Relaxed structures from a DFT study of N on O's site in amorphous In-Ga oxide (In:Ga = 2:1)

They can include metastable forms and reference structures, such as a clean host or a free molecule. Learned potentials proposed many of the starting structures, and made any amorphous part.

A periodic cell (Ga24In48NO107, charge -1), relaxed in HSE06:
180
Lattice="13.2072 0 0 0 13.2072 0 0 0 13.2072" pbc="T T T"
Ga 12.574 7.65 0.068
O 4.76 7.707 0.213
Ga 1.537 0.319 0.284
O 12.951 0.907 0.262
O 12.941 3.86 0.307
In 5.412 5.71 0.376
O 0.645 8.961 0.373
O 9.724 11.373 0.389
In 1.654 5.11 0.533
O 3.775 4.304 0.728
Ga 11.361 4.734 0.762
In 11.226 12.79 0.905
O 6.483 9.838 0.951
O 10.06 1.255 1.111
In 7.811 11.419 1.208
In 7.075 2.839 1.359
O 12.015 6.384 1.399
Ga 3.526 11.254 1.375
O 2.22 6.899 1.505
O 1.775 11.977 1.458
O 6.801 4.851 1.637
In 0.15 10.561 1.678
O 5.277 1.759 1.754
O 8.756 7.416 1.809
O 1.86 1.355 1.942
O 3.49 9.475 1.852
In 13.105 2.498 1.998
In 3.392 2.893 2.255
In 5.459 8.819 2.314
O 11.196 3.825 2.382
O 1.421 4.013 2.356
O 11.985 11.759 2.545
O 7.229 12.765 2.714
Ga 9.311 8.807 2.896
O 8.788 10.491 2.886
O 5.683 6.935 3.045
O 3.988 12.127 3.028
In 10.033 1.979 3.089
O 8.116 2.753 3.139
In 7.688 6.122 3.052
Ga 11.542 6.694 3.098
Ga 2.39 0.035 3.188
O 11.994 1.293 3.195
In 2.348 8.235 3.21
O 0.626 9.315 3.223
O 11.082 8.466 3.275
In 5.587 0.545 3.471
O 3.56 1.345 3.955
O 3.661 4.101 3.974
O 10.103 5.897 4.107
O 6.107 9.814 4.068
In 1.455 5.091 4.166
O 12.799 6.123 4.282
In 8.192 11.878 4.332
O 8.436 8.013 4.437
O 1.105 12.77 4.401
In 12.08 12.78 4.381
O 9.759 0.057 4.461
In 4.791 5.796 4.534
O 2.85 6.67 4.479
In 12.483 9.228 4.745
O 3.257 9.524 4.703
O 0.101 3.451 4.799
In 11.438 4.35 4.892
O 6.99 5.27 4.863
O 5.985 2.08 4.967
In 4.679 11.072 4.992
O 9.969 2.898 5.181
In 7.8 3.202 5.208
O 6.318 12.625 5.234
Ga 9.817 7.204 5.42
Ga 7.102 9.021 5.408
O 11.614 10.944 5.377
In 4.02 2.754 5.571
O 0.801 8.309 5.91
O 8.287 10.398 5.96
O 11.225 8.134 6.091
In 1.863 0.184 6.186
Ga 2.47 9.003 6.231
O 3.696 12.516 6.196
O 12.032 0.535 6.274
In 9.958 0.86 6.398
O 4.475 4.837 6.439
O 1.346 5.14 6.449
O 6.361 7.64 6.376
Ga 6.252 0.855 6.527
O 2.176 2.21 6.456
Ga 0.769 3.36 6.497
O 7.992 1.53 6.777
Ga 7.238 5.962 6.764
O 11.692 5.231 6.93
O 8.991 6.527 6.885
O 5.47 10.332 6.889
In 12.927 6.935 7.008
In 10.499 10.421 7.027
O 7.536 4.08 7.151
O 4.966 2.087 7.378
In 2.916 5.993 7.427
O 3.564 7.971 7.397
O 2.144 10.396 7.401
O 9.47 12.173 7.678
In 7.426 11.323 7.766
O 12.915 2.946 7.913
In 4.043 11.533 8.024
O 6.105 12.891 8.021
O 0.982 12.951 7.983
O 12.359 10.218 8.151
In 12.471 0.965 8.287
O 10.347 1.649 8.347
In 5.437 4.112 8.263
In 5.555 8.518 8.259
Ga 0.679 11.18 8.331
Ga 11.825 4.3 8.54
O 6.47 6.015 8.498
O 1.328 7.111 8.536
O 10.015 9.024 8.531
In 8.531 2.819 8.635
In 9.924 6.81 8.671
O 7.3 9.506 8.729
O 11.921 7.252 8.939
O 3.812 5.282 9.107
In 5.054 1.115 9.342
O 10.115 4.553 9.261
In 2.403 8.826 9.256
O 4.181 9.845 9.372
O 6.494 2.766 9.46
Ga 11.728 9.152 9.56
N 3.639 12.735 9.727
O 11.944 12.785 9.715
In 9.85 13.129 9.786
O 1.405 10.54 9.873
O 12.835 4.798 10.002
In 8.727 9.563 10.184
O 8.312 11.77 10.158
O 3.652 2.479 10.257
In 0.402 6.699 10.399
O 8.932 7.134 10.427
O 5.503 7.636 10.377
O 0.297 1.655 10.528
O 8.736 1.651 10.491
In 7.068 6.123 10.532
Ga 4.069 6.416 10.535
In 2.292 0.878 10.603
O 10.682 10.194 10.758
O 7.997 4.289 10.885
O 12.963 8.664 10.903
O 6.127 0.586 11.05
O 2.595 7.431 10.988
Ga 9.801 4.402 11.185
In 4.012 11.201 11.153
Ga 7.118 2.482 11.284
O 6.008 10.653 11.33
Ga 12.564 0.241 11.422
Ga 7.039 12.201 11.402
In 0.029 3.452 11.506
O 4.842 5.155 11.602
O 10.93 3.089 11.795
In 0.686 10.404 11.791
O 1.027 12.598 11.784
O 10.746 0.239 11.89
Ga 3.838 3.485 11.863
O 2.025 4.081 11.935
O 8.398 9.206 12.191
In 6.281 8.804 12.311
O 2.718 10.074 12.298
O 5.572 2.757 12.44
O 0.333 6.342 12.438
Ga 9.81 1.741 12.509
O 2.951 1.219 12.638
O 7.104 6.739 12.568
Ga 10.638 10.191 12.584
O 10.183 5.464 12.702
O 8.162 2.494 12.889
In 9.119 7.313 12.87
In 5.144 0.73 13.012
O 12.304 11.087 13.017
O 10.922 8.435 13.133
O 7.123 12.831 13.108
In 2.724 8.212 13.165
O 4.305 12.062 13.19
